Relaxed structures: amorphous SiO2/HfO2 with an oxide layer of 75% Sc and 25% Te

Each slab has the added oxide between SiO2 below and HfO2 above. Learned potentials melted, quenched and relaxed it. DFT then relaxed only its middle, for up to 12 steps.

A slab (Hf24O109Sc6Si24Te2), relaxed in r2SCAN:
165
Lattice="10.5 0 0 0 10.5 0 0 0 29" pbc="T T F"
O 1.223 1.496 5.303
O 0.797 4.043 5.295
O 8.543 4.627 5.271
O 10.306 6.548 5.293
O 5.775 4.204 5.532
O 3.434 2.932 5.587
O 0.224 9.252 5.631
Si 10.056 5 5.776
Si 1.808 2.898 5.912
Si 1.114 0.074 6.084
Si 7.151 4.893 6.096
O 6.842 6.506 6.128
O 2.092 7.518 6.124
O 2.669 10.062 6.137
Si 0.482 7.724 6.176
O 4.549 8.046 6.434
Si 4.738 3.371 6.49
Si 3.081 8.616 6.771
Si 5.918 7.465 7.065
O 5.706 2.26 7.26
O 10.038 4.964 7.407
O 0.391 0.531 7.452
O 1.788 3.089 7.549
O 7.397 4.171 7.542
O 6.677 8.809 7.546
O 8.363 1.619 7.637
O 4.088 4.281 7.686
O 0.072 7.45 7.751
Si 7.131 2.637 8.027
Si 9.507 0.617 8.259
O 2.691 8.867 8.337
Si 2.647 4.184 8.421
O 1.87 5.605 8.411
Si 0.286 5.98 8.432
O 5.611 6.534 8.357
O 8.942 9.605 8.364
Si 7.537 9.067 8.892
O 6.984 2.701 9.627
Si 3.52 9.102 9.679
O 4.371 10.496 9.656
O 9.929 0.969 9.758
O 7.423 7.699 9.757
O 10.145 6.036 9.875
Si 5.935 7.008 9.857
O 6.877 10.12 9.978
O 2.735 3.956 10.085
O 4.634 7.964 10.076
O 9.829 3.455 10.316
Si 5.523 10.489 10.815
O 2.483 9.255 10.892
Si 9.828 1.969 10.986
Si 9.98 4.905 11.001
O 6.101 5.953 11.037
Si 6.969 2.419 11.222
O 5.773 1.399 11.522
O 8.391 1.814 11.723
Si 2.39 4.398 11.66
O 8.671 5.327 11.812
O 0.823 4.845 11.877
O 0.543 1.726 11.977
O 6.639 3.709 12.108
Si 7.077 5.256 12.143
O 4.871 9.606 12.076
O 3.187 5.711 12.223
Si 3.211 9.564 12.322
O 2.604 3.113 12.644
O 2.751 0.485 12.877
Si 1.764 1.758 13.051
Te 9.66 8.126 13.116
O 7.864 8.668 13.14
O 2.83 8.286 13.189
Si 3.121 6.727 13.544
O 6.939 5.915 13.569
O 10.437 9.732 13.644
Sc 6.236 7.951 14.088
O 4.504 6.714 14.368
O 1.144 1.709 14.535
O 2.06 6.25 14.641
O 9.826 7.203 14.722
O 5.732 9.492 15.397
O 9.232 1.532 15.519
Sc 7.203 5.318 15.548
Sc 0.215 10.453 15.481
Sc 0.043 3.195 15.622
Te 7.565 0.603 15.718
O 6.788 7.227 15.793
O 8.927 4.33 15.944
O 5.467 4.423 15.995
Sc 3.556 5.313 15.977
O 8.704 9.607 15.99
O 1.778 4.088 16.052
Sc 0.814 7.139 16.15
O 1.577 9.084 16.172
Hf 5.51 8.297 16.977
O 2.32 6.314 17.394
O 4.755 6.427 17.439
O 7.375 0.483 17.619
O 0.028 2.911 17.648
O 10.211 8.017 17.658
O 0.124 0.17 17.806
O 3.267 0.82 17.759
O 7.115 3.062 17.794
O 7.34 5.612 17.812
O 10.459 5.503 17.896
O 3.625 3.989 17.961
Hf 8.846 4.167 18.12
Hf 1.632 4.27 18.088
Hf 5.574 4.416 18.075
Hf 2.135 9.723 18.094
O 3.922 8.657 18.241
Hf 8.874 9.423 18.222
O 6.938 8.456 18.312
Hf 3.426 6.844 19.115
Hf 0.102 1.587 19.354
Hf 7 1.664 19.37
Hf 3.658 1.813 19.406
Hf 0.124 6.923 19.379
O 1.781 8.109 19.415
O 1.788 2.8 19.511
Hf 7.309 6.823 19.47
O 8.888 2.754 19.595
O 5.372 2.963 19.554
O 8.835 0.245 19.795
O 5.359 0.466 19.832
O 1.846 5.561 19.814
O 5.391 5.837 19.774
O 8.929 8.056 19.776
O 1.814 0.298 19.862
O 8.846 5.491 19.852
O 0.091 1.483 21.492
O 3.598 1.48 21.487
O 7.103 1.48 21.488
O 0.101 6.735 21.501
O 3.607 6.735 21.493
O 7.102 6.733 21.496
O 0.098 4.209 21.691
O 3.601 4.207 21.678
O 7.101 4.205 21.687
O 0.096 9.455 21.693
O 3.597 9.455 21.686
O 7.101 9.452 21.689
Hf 1.847 0.072 21.976
Hf 5.35 0.069 21.97
Hf 8.847 0.072 21.977
Hf 1.852 5.325 21.977
Hf 5.351 5.324 21.975
Hf 8.849 5.325 21.983
Hf 0.097 2.737 23.077
Hf 3.599 2.737 23.069
Hf 7.098 2.732 23.074
Hf 0.098 7.988 23.087
Hf 3.6 7.986 23.08
Hf 7.099 7.985 23.083
O 1.847 1.445 23.444
O 5.35 1.441 23.439
O 8.845 1.442 23.45
O 1.852 3.885 23.499
O 5.346 3.883 23.5
O 8.847 3.884 23.507
O 1.857 6.693 23.451
O 5.35 6.691 23.453
O 8.848 6.692 23.459
O 1.848 9.136 23.507
O 5.349 9.134 23.503
O 8.847 9.136 23.511

A slab (Hf24O109Sc6Si24Te2), relaxed in r2SCAN:
165
Lattice="10.5 0 0 0 10.5 0 0 0 29" pbc="T T F"
O 4.267 8.167 5.326
O 5.078 5.465 5.38
O 4.216 2.88 5.455
O 3.462 0.288 5.569
O 1.594 2.156 5.848
O 9.48 2.924 5.766
O 6.843 3.628 5.819
Si 5.203 6.975 6.005
O 1.657 8.867 5.965
Si 3.172 1.799 6.125
Si 5.261 3.991 6.08
O 6.788 7.422 6.108
Si 3.259 9.254 6.076
O 10.28 0.239 6.202
O 8.656 5.58 6.289
O 9.494 8.159 6.337
Si 0.085 1.847 6.397
Si 8.335 3.964 6.393
Si 0.212 9.227 6.689
Si 8.275 7.118 6.769
O 4.516 6.729 7.445
O 3.715 9.208 7.647
O 3.427 1.845 7.736
O 4.916 3.97 7.692
O 0.013 2.103 7.999
O 8.313 3.641 7.974
O 0.502 9.185 8.307
O 8.092 7.309 8.39
Si 3.869 7.798 8.445
Si 4.4 2.756 8.665
Si 9.313 2.744 8.867
O 2.362 7.375 8.873
O 5.733 1.923 9.06
Si 1.052 8.128 9.403
O 8.351 1.537 9.458
O 10.427 6.948 9.574
O 4.892 8.194 9.632
Si 8.839 7.187 9.833
O 3.595 3.063 10.047
O 9.896 3.725 9.958
Si 6.867 1.498 10.145
O 6.365 10.452 10.474
O 7.789 6.24 10.648
O 1.528 8.942 10.709
Si 5.402 9.198 10.793
O 8.982 8.428 10.934
O 2.318 0.904 11.123
Si 2.734 2.472 11.308
O 6.973 2.49 11.441
O 1.42 3.358 11.485
Si 10.353 3.71 11.5
O 4.093 9.621 11.674
Si 2.437 9.879 11.673
O 6.248 8.236 11.777
Si 6.957 6.79 11.926
O 10.08 5.163 12.088
O 9.498 2.558 12.296
O 5.929 5.643 12.347
Si 9.233 8.335 12.536
O 3.548 2.616 12.711
Si 7.927 2.56 12.815
O 8.067 7.22 13.11
O 2.067 9.505 13.181
O 9.476 9.789 13.161
O 10.458 7.59 13.375
O 7.462 1.275 13.627
O 4.199 7.369 13.611
O 7.917 3.935 13.781
Sc 9.611 5.391 13.938
Te 4.753 5.651 13.901
Sc 4.686 9.311 14.102
O 1.549 1.645 14.181
Si 3.201 1.922 14.162
O 4.141 0.659 14.368
Te 0.438 9.202 14.522
O 0.48 4.019 14.573
Si 0.39 2.429 15.046
O 6.499 9.251 14.975
O 6.205 5.962 15.071
O 1.418 7.584 15.318
Sc 7.389 0.626 15.439
O 3.556 2.961 15.378
O 9.42 1.857 15.455
Sc 7.618 7.667 15.638
O 9.26 8.95 15.744
Sc 7.248 4.204 15.809
O 8.78 5.86 15.784
O 6.38 2.369 15.946
O 3.454 6.002 15.891
O 3.762 8.834 15.867
Sc 2.072 4.301 16.088
Si 2.824 7.528 16.057
O 0.995 2.572 16.55
Hf 4.716 2.25 17.172
O 5.676 0.345 17.347
O 5.814 4.408 17.378
O 0.787 4.893 17.429
O 8.251 0.534 17.538
O 8.47 3.925 17.566
O 8.029 7.623 17.636
O 0.301 0.368 17.652
O 3.224 0.727 17.677
Hf 9.67 2.092 17.673
O 5.358 7.546 17.71
O 0.095 7.574 17.737
O 2.789 7.554 17.702
O 3.261 3.972 17.758
Hf 9.568 5.864 17.906
Hf 4.295 9.424 17.935
Hf 9.567 9.294 18.002
Hf 4.377 5.779 18.068
O 5.744 2.353 18.975
Hf 6.894 0.592 19.121
Hf 1.768 0.669 19.147
Hf 7.002 4.025 19.146
O 0.448 2.47 19.159
Hf 1.722 4.075 19.227
Hf 6.775 7.587 19.229
Hf 1.456 7.538 19.293
O 5.728 9.384 19.424
O 5.751 5.748 19.527
O 8.254 5.794 19.527
O 0.485 9.312 19.517
O 8.245 2.27 19.573
O 0.4 5.808 19.613
O 3.023 5.84 19.621
O 8.249 9.339 19.6
O 3.029 9.378 19.569
O 2.883 2.346 19.743
O 1.864 0.582 21.299
O 7.114 0.579 21.299
O 1.864 4.08 21.3
O 7.111 4.081 21.301
O 1.864 7.581 21.298
O 7.114 7.577 21.298
O 4.391 0.582 21.5
O 9.644 0.578 21.499
O 4.391 4.084 21.499
O 9.642 4.076 21.5
O 4.393 7.582 21.497
O 9.642 7.579 21.496
Hf 3.281 2.332 21.783
Hf 8.531 2.327 21.785
Hf 3.28 5.833 21.784
Hf 8.531 5.828 21.783
Hf 3.281 9.331 21.784
Hf 8.532 9.329 21.783
Hf 0.62 0.577 22.886
Hf 5.867 0.58 22.886
Hf 0.617 4.076 22.886
Hf 5.866 4.081 22.887
Hf 0.617 7.577 22.885
Hf 5.869 7.58 22.885
O 1.915 2.329 23.257
O 4.721 2.333 23.312
O 7.162 2.329 23.255
O 9.974 2.326 23.311
O 1.915 5.831 23.257
O 4.724 5.834 23.311
O 7.165 5.832 23.258
O 9.975 5.827 23.308
O 1.915 9.329 23.257
O 4.723 9.33 23.31
O 7.164 9.332 23.255
O 9.974 9.327 23.31

A slab (Hf24O109Sc6Si24Te2), relaxed in r2SCAN:
165
Lattice="10.5 0 0 0 10.5 0 0 0 29" pbc="T T F"
O 6.141 0.869 5.239
O 5.346 5.989 5.417
O 4.824 8.987 5.36
O 8.602 1.873 5.526
O 6.362 3.542 5.466
O 3.577 0.885 5.859
Si 7.016 2.098 5.866
Si 4.957 0.007 5.967
O 0.947 1.643 6
O 10.083 3.88 5.989
O 9.335 6.486 6.05
Si 5.143 7.518 6.027
O 1.465 5.712 6.093
Si 9.977 2.309 6.335
Si 5.979 4.816 6.395
Si 10.425 5.354 6.545
O 6.708 7.78 6.507
Si 2.174 0.802 6.68
O 1.809 9.721 6.652
Si 7.979 6.825 6.925
O 3.753 7.246 6.89
O 7.331 5.355 7.115
Si 2.366 6.455 7.244
O 6.782 2.084 7.479
O 5.356 10.391 7.565
O 5.014 4.557 7.676
O 1.222 7.476 7.789
O 9.706 1.882 7.881
Si 1.21 9.049 7.999
O 10.347 5.186 8.161
O 8.545 7.534 8.245
Si 6.513 0.741 8.336
O 2.41 1.189 8.276
O 10.334 9.829 8.274
O 2.702 5.34 8.371
O 7.905 10.429 8.354
Si 9.359 0.531 8.715
Si 4.13 4.897 8.992
O 2.154 9.399 9.302
Si 2.461 0.448 9.707
Si 0.109 5.488 9.746
O 4.796 6.144 9.701
O 6.223 1.255 9.815
Si 8.369 7.16 9.843
O 3.65 3.838 10.135
O 9.035 5.697 10.206
O 9.394 0.715 10.322
O 0.764 6.925 10.253
O 6.878 7.26 10.381
O 3.838 0.636 10.458
O 0.983 4.343 10.525
O 1.373 1.127 10.702
O 9.124 8.231 10.789
Si 5.315 0.777 11.032
Si 5.558 6.634 11.017
Si 2.476 4.171 11.254
Si 0.079 0.459 11.389
Si 0.085 7.889 11.399
O 5.775 9.831 11.595
O 0.603 9.423 11.664
O 4.59 7.724 11.773
O 2.735 5.613 12.031
O 5.741 5.55 12.206
O 5.457 1.819 12.26
O 2.524 3.099 12.452
O 10.098 1.044 12.824
O 0.244 7.157 12.819
Si 4.908 9.081 12.785
O 3.256 9.553 12.852
Sc 4.33 6.219 13.405
Sc 1.435 5.767 13.599
Si 5.991 1.36 13.752
O 7.621 1.453 13.79
O 5.361 10.345 13.956
Si 9.053 0.723 14.056
O 5.248 8.001 14.06
Te 1.92 9.182 14.105
Sc 3.489 3.043 14.19
O 0.227 4.36 14.316
O 8.862 9.654 14.265
O 2.495 7.43 14.438
O 3.25 4.956 14.569
O 5.277 2.384 14.742
Te 8.245 4.97 14.806
O 9.777 1.378 15.389
O 8.946 6.622 15.377
O 2.243 2.142 15.559
O 6.534 5.205 15.594
Sc 7.984 8.536 15.602
O 2.911 9.914 15.609
Hf 0.406 3.048 15.73
Sc 4.951 9.107 15.75
O 6.507 10.285 16.178
O 9.001 4.094 16.349
O 6.334 7.839 16.586
Hf 2.631 0.881 17.204
O 1.113 4.443 17.233
O 8.841 9.151 17.263
Hf 5.973 5.97 17.379
O 4.138 7.213 17.438
O 0.698 1.908 17.54
O 4.434 1.954 17.473
O 4.249 4.712 17.484
O 0.919 7.053 17.521
Sc 9.764 5.796 17.587
Hf 6.043 0.671 17.836
O 7.951 1.555 17.774
O 4.169 9.984 17.823
Hf 2.603 5.858 17.856
O 7.939 6.44 17.905
O 1.207 10.006 17.934
Hf 9.725 0.444 17.973
O 6.379 4.305 18.697
Hf 4.426 3.316 18.964
O 9.622 4.308 19.002
Hf 7.969 8.221 18.952
Hf 4.569 8.404 19.035
Hf 7.955 3.135 19.065
Hf 0.93 3.261 19.069
Hf 0.76 8.38 19.051
O 6.377 9.584 19.057
O 2.638 1.913 19.32
O 2.587 4.537 19.385
O 6.047 7.079 19.444
O 9.727 7.084 19.497
O 2.651 7.403 19.476
O 9.598 9.632 19.485
O 9.745 1.834 19.566
O 6.089 1.954 19.554
O 4.401 8.296 21.15
O 7.909 8.294 21.147
O 0.908 3.045 21.155
O 4.401 3.047 21.153
O 7.909 3.044 21.152
O 0.906 8.294 21.15
O 0.911 0.518 21.345
O 4.409 0.521 21.344
O 7.911 0.519 21.346
O 0.912 5.766 21.346
O 4.409 5.77 21.345
O 7.911 5.768 21.34
Hf 2.659 1.639 21.637
Hf 6.161 1.636 21.636
Hf 9.661 1.636 21.637
Hf 2.659 6.887 21.636
Hf 6.161 6.886 21.631
Hf 9.662 6.885 21.633
Hf 0.911 4.301 22.739
Hf 4.409 4.304 22.736
Hf 7.912 4.302 22.733
Hf 0.91 9.549 22.735
Hf 7.91 9.549 22.733
Hf 4.409 9.553 22.734
O 2.659 3.011 23.109
O 6.159 3.012 23.104
O 9.661 3.009 23.108
O 2.657 8.261 23.105
O 6.16 8.26 23.099
O 9.659 8.257 23.102
O 2.661 0.202 23.164
O 6.16 0.2 23.163
O 9.661 0.199 23.164
O 2.662 5.453 23.166
O 6.163 5.452 23.16
O 9.659 5.451 23.162

A slab (Hf24O109Sc6Si24Te2), relaxed in r2SCAN:
165
Lattice="10.5 0 0 0 10.5 0 0 0 29" pbc="T T F"
O 1.266 4.502 5.191
O 0.423 7.21 5.3
O 9.204 5.132 5.368
O 2.024 1.841 5.517
O 6.231 4.824 5.556
O 7.524 7.031 5.625
O 1.295 9.807 5.584
O 9.134 9.117 5.739
O 6.347 9.361 5.706
Si 0.225 5.643 5.756
O 3.734 3.728 5.9
Si 2.143 3.384 6.02
Si 7.704 5.474 5.963
Si 0.193 8.676 6.024
O 3.873 10.435 6.108
Si 2.305 0.413 6.25
Si 7.675 8.526 6.186
Si 4.957 4.532 6.585
Si 5.14 9.681 6.781
O 4.251 5.845 7.223
O 0.579 5.734 7.349
O 7.866 5.01 7.511
O 4.654 8.32 7.52
O 1.551 3.405 7.562
O 0.396 8.59 7.616
O 2.048 0.667 7.834
O 5.615 3.677 7.801
O 7.579 8.41 7.812
O 5.914 10.472 7.983
O 7.849 2.363 8.25
Si 7.139 3.821 8.331
Si 4.088 7.032 8.31
Si 1.022 4.642 8.474
O 2.556 7.418 8.661
Si 7.001 9.549 8.806
O 10.377 1.397 8.914
Si 1.189 8.236 8.964
Si 1.281 0.664 9.241
O 8.261 10.475 9.179
Si 8.804 1.477 9.316
O 10.23 4.567 9.466
O 2.253 4.949 9.527
O 4.96 6.8 9.605
O 1.236 9.613 9.746
O 7.095 4.351 9.848
O 0.173 7.182 9.808
O 6.336 9.121 10.195
O 2.097 1.31 10.478
Si 10.186 5.81 10.543
O 8.814 1.919 10.878
O 4.374 0.221 11.169
Si 2.411 5.122 11.152
Si 4.899 6.933 11.213
Si 7.226 4.973 11.32
O 8.804 5.61 11.416
Si 5.563 9.671 11.513
O 3.479 6.261 11.578
O 6.342 6.322 11.584
Si 2.853 0.544 11.73
O 0.876 5.515 11.666
O 2.929 3.832 11.911
O 4.842 8.32 12.032
Si 9.521 1.568 12.338
O 2.091 9.74 12.289
O 10.127 0.058 12.39
O 6.542 3.969 12.366
O 6.61 10.3 12.541
O 0.168 2.632 12.714
Sc 4.72 3.004 12.768
O 0.121 7.971 12.843
O 3.078 1.579 12.935
Si 0.663 9.475 13.079
O 8.306 1.655 13.4
Sc 10.323 6.262 13.695
Si 7.032 0.746 13.813
Hf 1.813 3.122 13.755
O 5.777 1.775 14.049
O 3.858 3.567 14.413
O 1.236 4.977 14.419
O 8.439 5.787 14.545
Te 6.546 6.062 14.592
O 0.917 9.677 14.668
O 7.333 10.431 15.129
O 1.401 2.355 15.482
O 6.176 4.52 15.557
O 0.035 6.963 15.613
Sc 5.191 2.76 15.715
O 6.884 7.317 15.929
Sc 1.238 5.411 16.428
Sc 0.731 8.854 16.399
Hf 8.753 6.853 16.71
O 9.205 8.838 16.66
Te 8.287 3.418 16.916
Sc 7.956 10.446 16.977
O 4.17 1.702 17.058
O 6.767 2.161 17.059
Hf 2.255 1.908 17.181
O 9.942 4.979 17.312
O 9.332 1.732 17.351
O 1.95 7.118 17.36
O 1.758 10.435 17.582
O 2.167 4.072 17.703
O 7.447 5.311 17.674
O 6.221 10.214 18.149
O 9.291 7.078 18.682
O 5.531 7.237 18.667
O 9.034 10.246 18.787
Hf 5.668 1.644 18.915
O 8.285 3.398 18.859
O 5.194 3.551 18.932
O 2.395 1.983 19.223
Hf 5.936 5.405 19.175
Hf 2.305 7.149 19.296
Hf 9.361 5.104 19.401
Hf 9.32 1.653 19.453
O 3.525 8.687 19.59
Hf 5.646 8.972 19.604
Hf 2.235 10.342 19.583
O 0.142 3.367 19.704
Hf 2.075 3.882 19.716
O 0.932 8.616 19.669
Hf 9.312 8.711 19.895
O 4.305 0.561 20.022
O 3.657 5.683 19.96
O 0.786 5.811 20.042
O 7.378 1.316 20.099
O 0.456 0.675 20.231
O 7.584 5.695 20.229
O 7.421 8.487 20.274
O 2.265 4.607 21.756
O 5.769 4.598 21.759
O 9.265 4.602 21.756
O 5.766 9.849 21.761
O 2.26 9.853 21.756
O 9.256 9.852 21.759
O 2.263 7.129 21.942
O 5.762 7.123 21.949
O 9.26 7.127 21.946
O 2.265 1.877 21.957
O 5.766 1.874 21.964
O 9.263 1.877 21.96
Hf 0.512 0.763 22.245
Hf 0.512 6.012 22.234
Hf 4.011 6.01 22.24
Hf 7.512 6.008 22.24
Hf 4.013 0.763 22.252
Hf 7.514 0.76 22.253
Hf 2.265 3.349 23.342
Hf 5.767 3.345 23.346
Hf 9.267 3.348 23.344
Hf 2.261 8.593 23.335
Hf 5.763 8.59 23.34
Hf 9.261 8.591 23.338
O 0.514 4.638 23.707
O 4.012 4.636 23.712
O 7.517 4.635 23.714
O 0.508 9.882 23.71
O 4.008 9.881 23.714
O 7.511 9.879 23.719
O 0.516 2.197 23.773
O 4.014 2.197 23.778
O 7.516 2.195 23.781
O 0.513 7.441 23.762
O 4.01 7.441 23.766
O 7.512 7.439 23.766

A slab (Hf24O109Sc6Si24Te2), relaxed in r2SCAN:
165
Lattice="10.5 0 0 0 10.5 0 0 0 29" pbc="T T F"
O 4.432 2.27 5.147
O 1.666 3.479 5.264
O 6.175 0.134 5.433
O 9.395 3.806 5.492
O 7.003 2.709 5.565
O 8.606 9.774 5.816
Si 5.783 1.675 5.875
Si 3.135 2.977 5.88
O 7.207 5.324 6.107
O 6.801 7.912 6.089
O 0.163 8.031 6.139
Si 0.353 3.848 6.216
Si 7.929 3.869 6.218
Si 7.053 9.508 6.259
O 0.58 0.2 6.373
O 3.737 4.37 6.446
O 2.503 6.864 6.592
Si 10.016 9.482 6.556
O 0.433 5.36 6.832
O 2.725 1.775 6.886
Si 6.63 6.561 6.994
Si 0.928 6.899 7.045
Si 3.577 5.791 7.191
O 5.041 6.431 7.283
Si 1.262 1.297 7.376
O 0.365 2.667 7.362
O 5.627 1.62 7.509
O 8.175 3.65 7.805
O 6.676 9.743 7.832
O 9.646 9.429 8.124
O 7.392 6.573 8.439
Si 6.426 0.661 8.567
O 2.892 5.455 8.623
O 0.65 7.372 8.601
O 1.536 0.612 8.804
O 7.923 1.244 8.829
Si 8.38 2.751 9.109
Si 10.288 8.533 9.324
O 9.889 2.82 9.558
O 5.538 0.515 9.921
Si 7.784 6.979 9.971
O 9.152 7.778 10.117
Si 2.921 4.937 10.187
Si 1.479 0.243 10.344
O 1.627 3.93 10.319
O 4.303 4.13 10.446
O 0.539 9.435 10.437
O 7.514 3.216 10.457
O 6.715 7.979 10.628
O 2.971 10.32 10.73
Si 0.393 3.047 10.795
O 8.075 5.647 10.853
Si 4.504 0.057 11.148
O 0.881 1.523 11.15
O 2.713 6.136 11.289
Sc 5.468 3.023 11.534
Si 8.275 4.237 11.58
O 9.809 3.739 11.847
O 4.952 9.222 11.905
O 4.507 1.364 12.082
Si 6.346 8.418 12.165
O 7.297 4.048 12.847
Si 2.415 6.043 12.927
O 7.306 9.486 12.944
O 6.312 7.049 12.965
O 1.706 4.604 13.119
O 4.761 3.614 13.225
O 1.503 7.265 13.583
O 1.454 1.903 13.651
Hf 5.574 5.4 13.752
O 3.777 6.143 13.791
Sc 3.463 2.09 13.886
Te 10.458 0.616 13.954
O 6.984 1.21 14.508
Si 7.43 10.13 14.46
O 9.656 2.241 14.577
Hf 0.851 3.731 14.72
O 8.994 10.01 14.925
O 4 0.58 15.017
O 9.478 4.758 14.991
Hf 7.894 3.472 15.13
Si 1.384 7.205 15.24
O 6.564 4.948 15.303
O 0.9 0.006 15.465
O 2.772 3.057 15.482
O 1.375 5.619 15.61
O 6.514 9.39 15.59
O 10.449 7.628 15.916
O 2.569 8.072 15.979
Sc 5.676 0.889 16.212
Sc 2.767 10.079 16.215
O 6.601 2.642 16.609
O 0.522 3.574 16.727
Hf 10.099 5.604 16.931
Sc 10.068 9.481 16.967
O 8.479 4.003 17.132
O 9.285 0.795 17.463
Sc 6.071 8.592 17.517
O 4.263 9.482 17.542
Te 2.951 3.105 17.565
O 4.137 1.568 17.684
O 8.556 6.704 17.743
O 6.452 0.202 17.893
O 1.45 9.619 17.906
Si 7.155 3.379 17.966
O 1.333 6.594 18.06
O 4.735 6.983 18.09
O 1.563 1.856 18.19
Hf 10.025 2.543 18.213
Hf 2.913 7.931 18.341
O 5.967 4.204 18.628
O 10.361 4.446 18.92
O 9.316 9.164 18.878
O 8.042 2.47 18.969
Hf 8.062 0.303 19.285
O 3.027 4.285 19.354
O 6.864 8.924 19.366
Hf 4.76 0.244 19.488
Hf 8.39 7.417 19.545
Hf 4.896 5.586 19.604
Hf 1.558 0.275 19.658
Hf 1.314 5.481 19.73
O 3.121 9.366 19.797
O 10.19 1.264 19.973
O 3.166 1.365 20.14
O 6.592 6.497 20.145
O 3.072 6.72 20.087
O 6.386 1.126 20.21
O 10.184 6.795 20.213
O 1.335 0.125 21.774
O 4.836 0.129 21.774
O 8.342 0.125 21.775
O 1.333 5.375 21.775
O 4.832 5.378 21.773
O 8.342 5.376 21.775
O 1.334 2.653 21.971
O 4.831 2.656 21.967
O 8.332 2.653 21.972
O 1.33 7.903 21.974
O 4.83 7.905 21.971
O 8.328 7.902 21.973
Hf 3.082 1.542 22.258
Hf 6.58 1.543 22.259
Hf 10.083 1.54 22.258
Hf 3.08 6.792 22.26
Hf 6.579 6.792 22.261
Hf 10.08 6.79 22.261
Hf 1.334 4.127 23.36
Hf 4.831 4.128 23.358
Hf 8.335 4.127 23.359
Hf 1.331 9.377 23.36
Hf 4.831 9.378 23.359
Hf 8.332 9.376 23.36
O 3.081 0.172 23.731
O 6.583 0.172 23.729
O 10.083 0.17 23.732
O 3.081 5.423 23.732
O 6.582 5.421 23.73
O 10.084 5.421 23.735
O 3.083 2.981 23.784
O 6.58 2.982 23.784
O 10.083 2.981 23.782
O 3.082 8.232 23.785
O 6.577 8.231 23.787
O 10.079 8.23 23.785
